Relaxed structures: amorphous Sn42Ge30In28 oxide

A learned potential made each cell by melting and quenching, and DFT then relaxed it at 0 K.

A cell of the glass, with its volume free (Ge11In10O67Sn15), relaxed in r2SCAN+rVV10:
103
Lattice="10.8383 0 0 0 10.8383 0 0 0 10.8383" pbc="T T T"
O 3.995 7.871 0.021
O 6.647 1.941 0.151
O 1.536 7.297 0.213
O 9.863 1.386 0.423
O 1.704 1.58 0.474
O 9.635 8.258 0.54
Ge 5.01 2.035 0.724
O 0.068 4.198 0.901
Ge 3.098 6.579 0.986
O 6.954 7.714 1.005
Sn 8.044 0.939 1.054
In 2.288 3.549 1.068
In 10.577 6.494 1.06
O 2.595 9.751 1.129
Ge 4.38 9.877 1.246
Ge 0.354 0.931 1.456
O 4.564 3.475 1.647
Sn 6.706 5.751 1.611
Ge 8.238 8.868 1.558
O 4.421 0.767 1.748
O 8.672 5.453 1.676
O 4.749 6.221 1.908
O 2.094 5.396 1.966
O 10.832 10.315 2.257
O 7.619 10.371 2.344
O 0.205 2.219 2.664
In 9.551 3.866 2.669
O 8.174 2.237 2.818
O 2.855 7.589 2.821
O 4.984 9.135 2.782
O 0.308 7.299 2.961
In 1.52 9.2 2.98
O 2.623 2.824 3.159
O 8.74 8.217 3.16
O 6.345 4.498 3.39
Sn 4.468 3.551 3.666
Sn 4.622 7.202 3.713
Sn 1.657 6.096 3.849
O 6.646 6.921 3.828
O 5.689 1.564 3.909
O 0.515 4.428 4.031
Ge 1.088 2.753 4.125
O 2.732 10.609 4.13
O 3.616 5.396 4.288
Ge 7.328 1.964 4.389
O 8.897 4.902 4.434
In 4.826 10.485 4.414
Ge 7.895 8.238 4.689
Ge 7.192 5.396 4.863
O 10.24 2.268 5.014
O 6.524 9.345 5.228
O 0.466 10.271 5.326
O 4.174 8.161 5.399
O 7.981 0.691 5.462
O 7.361 3.32 5.549
O 1.549 7.133 5.522
O 4.445 3.035 5.594
O 1.849 2.377 5.665
O 8.101 6.818 5.849
O 8.998 9.171 5.805
Sn 2.199 0.404 6.015
O 5.767 5.617 5.966
Sn 9.438 3.83 6.115
In 0.057 8.3 6.088
Sn 9.873 0.616 6.314
O 4.091 0.061 6.47
Ge 4.893 4.285 6.663
O 0.07 4.902 6.931
Sn 7.164 10.163 6.991
Sn 4.283 7.803 7.31
O 9.324 2.265 7.421
In 1.722 3.786 7.437
O 0.736 0.503 7.498
O 8.229 4.742 7.542
O 3.501 4.908 7.614
O 6.484 1 7.932
O 2.741 2.042 8.013
O 5.699 9.149 7.96
O 8.911 10.489 7.97
O 5.702 3.661 8.123
Sn 9.09 6.391 8.125
O 10.435 7.908 8.094
O 2.572 8.289 8.126
In 4.511 0.935 8.458
In 7.576 2.738 8.485
O 5.194 6.629 8.668
O 8.005 7.848 8.992
Sn 1.425 1.109 9.3
O 0.671 3.098 9.258
O 3.02 10.7 9.421
Sn 4.74 4.783 9.534
Sn 9.521 9.23 9.513
O 10.08 5.67 9.75
In 6.09 8.184 9.939
O 0.514 10.079 9.915
Sn 2.286 8.894 10.041
O 4.229 2.558 10.072
O 8.601 3.28 10.146
Ge 10.179 3.931 10.123
O 3.12 5.123 10.594
O 6.337 5.068 10.638
O 5.412 10.034 10.689
O 8.13 10.079 10.713

A cell of the glass, with its volume free (Ge10In10O65Sn15), relaxed in r2SCAN+rVV10:
100
Lattice="10.7051 0 0 0 10.7051 0 0 0 10.7051" pbc="T T T"
O 1.063 6.597 0.22
O 1.531 9.182 0.237
O 9.127 5.435 0.27
O 1.308 2.763 0.423
Sn 0.633 4.646 0.469
O 8.393 1.775 0.677
In 3.316 6.825 0.825
O 9.559 8.218 0.833
O 10.316 0.4 0.954
O 4.898 8.839 1.038
O 5.466 0.795 1.067
Ge 6.789 2.018 1.275
O 7.295 9.686 1.318
O 4.125 3.124 1.613
O 2.084 0.709 1.661
Ge 0.539 1.803 1.705
O 10.176 3.388 1.883
Sn 8.721 6.696 1.88
Ge 2.003 9.535 1.998
O 2.108 5.017 2.098
O 4.623 5.627 2.199
O 6.709 7.052 2.153
Ge 6.14 8.732 2.294
In 9.346 9.796 2.321
Sn 3.921 1.295 2.444
O 2.317 7.745 2.421
O 10.379 5.833 2.603
O 6.734 2.677 2.822
O 3.543 10.016 2.916
Ge 3.613 4.355 3.036
O 8.078 5.094 2.983
O 0.654 9.587 3.18
Ge 9.648 4.163 3.414
O 8.772 8.06 3.408
O 0.238 1.559 3.56
O 2.798 2.774 3.553
Sn 1.348 6.264 3.565
Sn 6.228 5.608 3.702
O 8.342 10.69 3.857
O 6.035 9.278 3.966
O 4.929 1.153 4.203
O 5.027 4.085 4.221
O 0.501 4.321 4.4
O 8.789 3.087 4.505
O 2.962 5.547 4.494
Sn 4.331 10.051 4.836
O 5.494 6.975 4.89
Sn 9.307 1.236 5.011
Sn 1.448 2.531 4.968
In 6.391 2.657 5.025
O 0.573 7.46 4.994
O 3.065 8.51 5.148
In 7.978 8.913 5.133
Sn 1.212 9.437 5.162
O 2.244 0.526 5.314
O 7.141 4.922 5.546
O 10.12 10.178 5.867
Sn 3.853 6.677 5.966
O 7.708 1.445 6.182
O 0.013 1.997 6.362
O 8.851 7.373 6.469
O 2.444 3.177 6.651
O 9.943 5.188 6.735
Ge 8.135 5.51 6.839
O 4.469 10.575 6.757
O 5.417 2.31 7.016
Sn 0.18 6.997 6.958
O 7.335 9.492 6.992
O 2.019 6.194 7.083
O 1.231 8.873 7.25
O 4.634 8.038 7.264
Sn 3.585 1.661 7.403
O 4.405 5.41 7.573
In 6.461 0.547 7.656
In 0.27 0.082 7.825
In 10.073 3.357 7.837
O 8.106 3.978 8.007
O 7.29 6.376 8.224
O 2.253 0.467 8.326
Sn 2.597 4.637 8.252
In 3.334 9.338 8.388
In 8.282 8.404 8.476
Sn 5.326 6.918 8.789
O 9.884 1.566 8.923
O 10.201 7.357 8.873
O 3.595 2.949 9.001
O 0.719 4.39 9.027
O 4.921 10.515 9.273
O 9.833 9.761 9.41
O 7.427 0.142 9.592
O 3.636 7.663 9.65
O 6.575 8.325 9.716
In 7.581 4.719 9.852
Ge 9.097 0.626 10.207
O 5.665 5.522 10.213
O 2.987 5.075 10.265
Ge 0.205 8.069 10.394
Sn 4.527 3.84 10.528
O 6.372 3.076 10.559
Ge 6.012 9.902 10.554

A cell of the glass, with its volume free (Ge11In10O67Sn15), relaxed in r2SCAN+rVV10:
103
Lattice="10.9482 0 0 0 10.9482 0 0 0 10.9482" pbc="T T T"
O 8.262 5.14 0.133
O 10.284 0.773 0.18
Sn 0.399 7.631 0.317
O 5.22 8.082 0.339
O 0.679 9.692 0.292
Ge 6.539 6.929 0.404
O 1.418 2.842 0.519
O 8.02 10.003 0.472
In 1.708 0.634 0.839
Sn 4.921 10.042 0.759
O 6.25 3.675 1.037
O 2.16 7.276 1.171
O 5.805 0.828 1.307
O 9.491 3.206 1.29
In 4.311 4.559 1.295
Sn 9.81 10.165 1.46
O 9.947 8.074 1.696
O 3.317 10.634 1.891
In 0.403 4.079 1.977
O 7.072 6.416 2.028
Sn 7.848 4.106 2.155
O 2.452 4.491 2.445
O 0.46 0.126 2.506
O 4.435 6.329 2.541
O 5.395 9.065 2.681
Ge 5.798 1.737 2.791
O 4.526 3.019 2.871
O 0.483 5.935 3.109
Sn 2.449 6.581 3.082
O 8.777 10.688 3.09
O 7.267 2.556 3.287
O 8.973 4.953 3.525
O 10.697 2.759 3.585
In 9.681 6.941 3.609
Sn 5.977 7.241 3.633
O 2.227 1.706 3.7
Sn 3.854 9.758 3.726
Ge 0.563 1.23 3.86
O 2.263 8.474 3.858
O 7.879 8.07 4.04
O 5.315 0.549 4.078
Sn 3.001 3.482 4.177
Ge 8.806 9.568 4.403
O 10.364 8.725 4.537
O 3.177 5.528 4.751
O 4.777 8.106 5.075
In 10.149 4.048 5.162
O 6.313 5.926 5.177
O 10.943 0.296 5.284
O 3.155 10.587 5.37
O 1.326 4.039 5.463
In 1.268 9.233 5.693
O 3.969 2.761 5.79
O 8.096 10.307 5.826
Sn 4.744 0.877 5.979
O 9.753 5.948 6.008
O 1.492 7.024 6.207
Ge 2.135 5.368 6.332
O 9.499 2.56 6.411
Sn 5.091 6.791 6.657
Ge 10.549 1.269 6.821
O 1.289 1.784 6.942
O 6.186 1.866 7.009
In 7.947 5.764 7.023
Ge 7.148 9.455 7.008
O 5.496 10.087 6.957
O 7.031 7.741 7.086
O 3.642 5.382 7.236
O 10.724 8.86 7.263
In 4.807 3.604 7.539
Sn 0.142 6.964 7.704
O 2.118 9.791 7.698
O 6.064 5.301 7.763
O 3.867 0.832 7.895
O 1.074 5.146 8.01
O 10.235 0.394 8.276
Ge 2.305 1.521 8.299
O 4.319 7.8 8.279
Sn 4.007 9.777 8.509
O 7.763 10.113 8.544
O 8.218 4.301 8.64
O 9.481 6.414 8.675
O 2.798 3.122 8.757
In 6.555 1.128 8.944
Sn 0.525 9.859 9.009
O 5.377 2.874 9.409
O 1.269 7.663 9.395
O 10.439 3.405 9.629
O 1.688 0.618 9.658
Ge 9.488 5.033 9.769
O 9.921 8.734 9.809
O 5.476 10.554 9.792
Sn 1.525 4.186 9.86
Sn 6.745 4.119 10.018
O 7.528 7.533 10.047
Ge 8.233 9.117 9.951
O 7.889 2.178 10.187
In 3.445 7.249 10.258
O 3.288 9.41 10.358
O 3.058 5.198 10.598
O 5.551 5.687 10.577
Ge 9.54 2.249 10.731
O 0.039 5.537 10.87

A cell of the glass, with its volume free (Ge11In10O67Sn15), relaxed in r2SCAN+rVV10:
103
Lattice="11.0269 0 0 0 11.0269 0 0 0 11.0269" pbc="T T T"
O 1.403 6.309 0.005
O 4.078 2.382 0.052
O 7.064 7.493 0.08
O 7.89 4.948 0.17
Sn 8.384 8.912 0.505
O 9.638 10.533 0.595
Ge 10.93 6.803 0.731
In 3.637 4.504 0.773
In 2.745 10.215 0.753
Sn 5.363 0.868 0.91
O 1.713 3.787 0.913
O 6.798 2.162 1.002
O 10.362 5.175 1.132
O 0.166 1.841 1.258
O 6.661 10.314 1.475
Ge 10.555 0.358 1.84
O 2.639 8.457 1.907
O 5.392 7.898 1.982
O 10.909 7.924 2.033
O 0.97 10.399 2.042
O 3.84 0.376 2.219
In 8.719 4.694 2.308
O 8.14 8.583 2.614
Sn 0.963 3.099 2.666
O 3.815 5.492 2.668
O 6.801 4.35 2.794
Ge 6.354 9.217 2.841
Ge 1.144 8.813 2.978
O 9.45 0.373 3.207
O 2.946 2.82 3.349
O 10.003 3.3 3.292
Sn 3.842 7.447 3.264
O 1.211 4.89 3.612
Sn 2.854 0.804 3.971
O 9.524 6.03 3.961
O 4.905 9.058 4.012
O 0.903 1.518 4.096
O 1.85 7.431 4.051
O 10.914 9.038 4.345
Sn 9.013 9.684 4.25
O 2.275 9.89 4.255
O 7.018 10.292 4.25
Sn 3.194 4.609 4.428
Ge 6.416 4.492 4.483
O 6.7 6.25 4.795
In 9.919 1.893 4.86
O 4.916 3.801 4.961
Sn 0.047 5.302 5.213
O 3.937 6.485 5.157
Ge 8.353 6.625 5.179
O 4.337 0.719 5.272
O 7.763 3.731 5.337
O 8.433 8.3 5.581
Sn 5.443 10.193 5.624
Sn 1.536 8.555 5.724
O 9.543 0.001 5.767
O 1.87 4.544 5.989
O 10.367 3.578 6.173
O 0.382 6.979 6.441
O 9.148 5.72 6.504
O 5.874 8.496 6.577
Ge 8.675 3.928 6.888
O 3.207 8.668 6.885
O 1.027 10.138 6.86
O 8.537 2.073 7.05
Sn 4.498 7.075 7.098
O 6.744 10.863 7.089
O 5.556 5.373 7.22
Ge 10.388 10.525 7.237
O 5.698 2.56 7.261
Ge 6.987 1.485 7.618
O 9.629 9.055 7.799
In 1.677 4.51 8.004
In 7.408 8.871 7.993
O 3.493 0.584 8.142
Ge 5.131 3.963 8.121
O 2.943 6.243 8.29
Sn 10.381 7.188 8.389
O 10.507 0.659 8.476
O 3.499 3.527 8.493
O 7.955 4.257 8.496
O 8.353 7.048 8.499
In 2.374 9.938 8.553
O 10.935 5.291 8.886
O 5.7 7.455 8.907
O 1.074 8.065 8.983
O 1.183 2.871 9.214
O 7.1 1.437 9.383
Sn 2.847 1.792 9.539
Sn 7.107 6.037 9.644
O 5.774 4.334 9.778
Ge 2.475 7.052 9.838
O 7.866 9.855 9.812
In 9.081 0.579 9.889
O 3.194 8.655 10.082
O 1.794 0.181 10.269
Sn 7.423 3.173 10.435
O 9.315 2.55 10.543
In 11.006 3.755 10.634
O 9.818 7.636 10.66
O 3.932 6.297 10.802
O 4.665 10.435 10.809
In 5.112 8.242 10.894

A cell of the glass, with its volume free (Ge10In10O65Sn15), relaxed in r2SCAN+rVV10:
100
Lattice="10.8328 0 0 0 10.8328 0 0 0 10.8328" pbc="T T T"
O 5.79 8.37 0.05
O 9.496 3.091 0.144
O 0.237 9.94 0.243
In 8.077 7.204 0.411
Sn 4.91 5.533 0.483
O 1.803 2.189 0.615
In 7.363 3.288 0.731
Sn 3.261 0.549 0.843
O 1.425 4.627 0.952
Sn 10.243 4.889 1.053
O 9.996 6.868 1.62
O 4.1 6.692 1.819
O 8.43 4.683 1.859
O 3.665 9.741 1.903
Ge 0.04 10.428 1.904
O 5.858 4.302 2.043
O 6.648 10.008 2.02
O 6.857 1.869 2.123
In 5.303 8.42 2.166
O 1.536 0.478 2.346
O 9.472 0.572 2.303
O 3.696 1.794 2.332
O 7.048 7.143 2.342
Sn 1.895 3.003 2.497
O 10.739 3.867 2.795
O 0.637 8.976 2.855
O 3.439 4.152 3.05
Sn 7.666 0.329 3.219
Sn 5.182 2.743 3.195
Sn 7.227 5.416 3.301
Sn 10.139 7.556 3.467
In 2.501 9.76 3.654
In 3.543 6.044 3.782
O 8.933 9.171 3.831
O 4.261 8.135 4.073
O 5.764 1.031 4.215
O 7.864 3.594 4.173
Ge 9.646 4.054 4.178
O 9.176 5.849 4.201
O 1.388 6.554 4.162
O 1.535 2.753 4.382
O 5.647 5.45 4.508
O 0.546 10.804 4.939
O 3.167 0.543 5.044
O 8.222 0.519 5.194
Ge 1.553 1.361 5.343
O 4.79 3.001 5.272
O 10.012 3.189 5.607
O 10.524 8.029 5.551
Sn 9.709 9.936 5.576
Ge 1.304 7.346 5.732
O 2.391 8.745 5.678
Ge 4.825 1.095 5.815
O 3.742 5.746 6.028
O 5.418 10.118 6.019
Ge 5.215 4.595 6.118
Sn 4.36 8.399 6.072
In 8.081 2.771 6.261
O 8.028 8.682 6.373
O 6.888 4.504 6.769
O 1.268 1.923 6.928
O 6.448 1.553 6.993
O 5.68 7.353 7.016
Sn 7.169 10.48 7.047
O 1.449 6.53 7.233
O 9.271 5.937 7.416
O 4.018 1.08 7.496
O 9.202 10.699 7.479
Ge 8.582 7.53 7.588
O 4.523 3.976 7.752
In 3.115 5.498 8.073
O 3.683 8.634 8.143
O 1.105 9.85 8.112
O 8.965 3.19 8.199
Sn 1.933 0.869 8.401
O 9.925 8.253 8.515
In 7.693 4.886 8.735
O 6.372 9.827 8.718
Sn 4.909 2.314 8.934
In 0.118 6.329 8.869
O 7.411 7.111 8.867
Sn 5.515 7.953 8.949
O 1.498 4.627 9.12
Ge 2.214 8.897 9.142
O 0.07 1.159 9.305
O 2.867 2.376 9.264
Ge 9.466 2.154 9.495
O 4.396 6.349 9.505
Sn 9.844 10.057 9.493
O 6.613 3.111 9.609
O 8.401 0.776 9.875
O 1.638 7.467 9.857
O 2.726 10.453 9.944
O 9.47 5.701 10.184
Ge 2.216 3.648 10.429
O 5.018 0.972 10.571
O 3.957 3.919 10.741
O 6.817 5.482 10.712
O 8.462 9.153 10.699
In 6.734 10.426 10.771

A cell of the glass, with its volume free (Ge11In10O67Sn15), relaxed in r2SCAN+rVV10:
103
Lattice="11.0264 0 0 0 11.0264 0 0 0 11.0264" pbc="T T T"
O 4.807 1.252 0.15
In 9.379 2.915 0.484
O 7.098 3.123 0.505
Sn 1.488 0.292 0.57
O 2.205 3.675 0.934
O 2.537 6.732 0.901
Ge 6.08 8.793 0.923
Sn 6.691 1.114 0.968
Ge 1.435 5.34 1.045
O 4.34 8.642 0.974
O 10.784 6.075 1.105
O 1.871 9.457 1.078
O 9.656 9.481 1.286
O 10.956 1.256 1.422
Sn 3.914 2.735 1.539
O 6.722 10.256 1.579
O 6.897 7.435 1.66
O 8.398 1.603 2.048
O 2.733 1.053 2.081
O 9.522 4.159 2.206
Sn 9.615 0.069 2.316
Sn 2.927 8.206 2.349
O 5.491 1.703 2.479
O 1.186 5.206 2.912
Ge 10.37 5.665 2.875
O 4.185 6.714 3.148
Sn 6.157 6.478 3.174
O 9.341 7.088 3.169
O 4.159 3.644 3.317
O 1.254 7.879 3.411
O 3.695 9.78 3.609
Ge 2.691 0.234 3.681
In 8.458 3.677 3.893
O 6.697 4.785 3.911
O 8.715 10.3 3.886
O 0.952 0.114 3.999
In 3.078 5.202 4.184
O 6.612 8.069 4.294
Sn 5.496 2.106 4.393
O 9.97 4.893 4.567
Sn 8.671 8.357 4.559
O 7.544 2.126 4.725
O 3.506 1.336 4.786
O 6.056 0.241 5.169
Ge 1.165 7.742 5.17
In 5.293 9.389 5.172
O 2.726 6.904 5.415
O 10.589 8.806 5.389
O 2.253 3.811 5.549
O 1.893 9.393 5.634
Ge 0.295 10.494 5.6
Sn 8.07 0.389 5.693
O 10.049 0.693 5.713
O 8.555 6.907 5.925
O 0.466 6.224 6.022
O 5.175 3.02 6.102
O 4.786 5.754 6.075
O 7.872 9.449 6.236
Ge 9.713 5.575 6.312
O 8.265 4.342 6.542
Sn 3.357 2.408 6.694
Ge 1.259 4.5 6.869
In 6.312 4.778 6.887
O 4.38 8.747 6.865
O 10.606 4.112 7.083
O 3.574 0.518 7.343
Sn 3.616 6.825 7.272
O 0.882 10.812 7.302
Sn 2.676 9.753 7.502
O 8.091 1.319 7.573
O 1.611 2.776 7.755
O 2.514 5.175 7.919
In 8.367 7.967 7.851
O 9.773 6.353 8.023
O 6.631 6.787 8.032
O 2.099 7.939 8.077
In 8.828 3.379 8.343
O 4.12 2.721 8.6
In 0.496 1.224 8.702
O 5.946 10.995 8.73
O 6.685 3.754 8.754
O 8.815 9.897 8.785
Ge 7.644 0.226 8.908
Sn 4.219 0.784 9.324
O 4.186 6.873 9.287
O 3.173 10.041 9.479
O 10.06 2.261 9.572
Ge 5.921 7.041 9.611
In 2.638 3.77 9.701
Sn 10.26 6.148 10.025
O 8.811 7.6 10.075
O 0.39 7.855 10.116
O 0.273 10.674 10.105
O 2.237 1.508 10.154
O 9.082 4.55 10.158
O 1.055 5.066 10.247
O 6.314 8.641 10.198
In 2.505 8.118 10.262
Ge 6.201 4.117 10.409
Sn 9.965 9.21 10.411
O 8.014 0.797 10.513
O 6.403 5.812 10.745
O 4.514 3.935 10.981
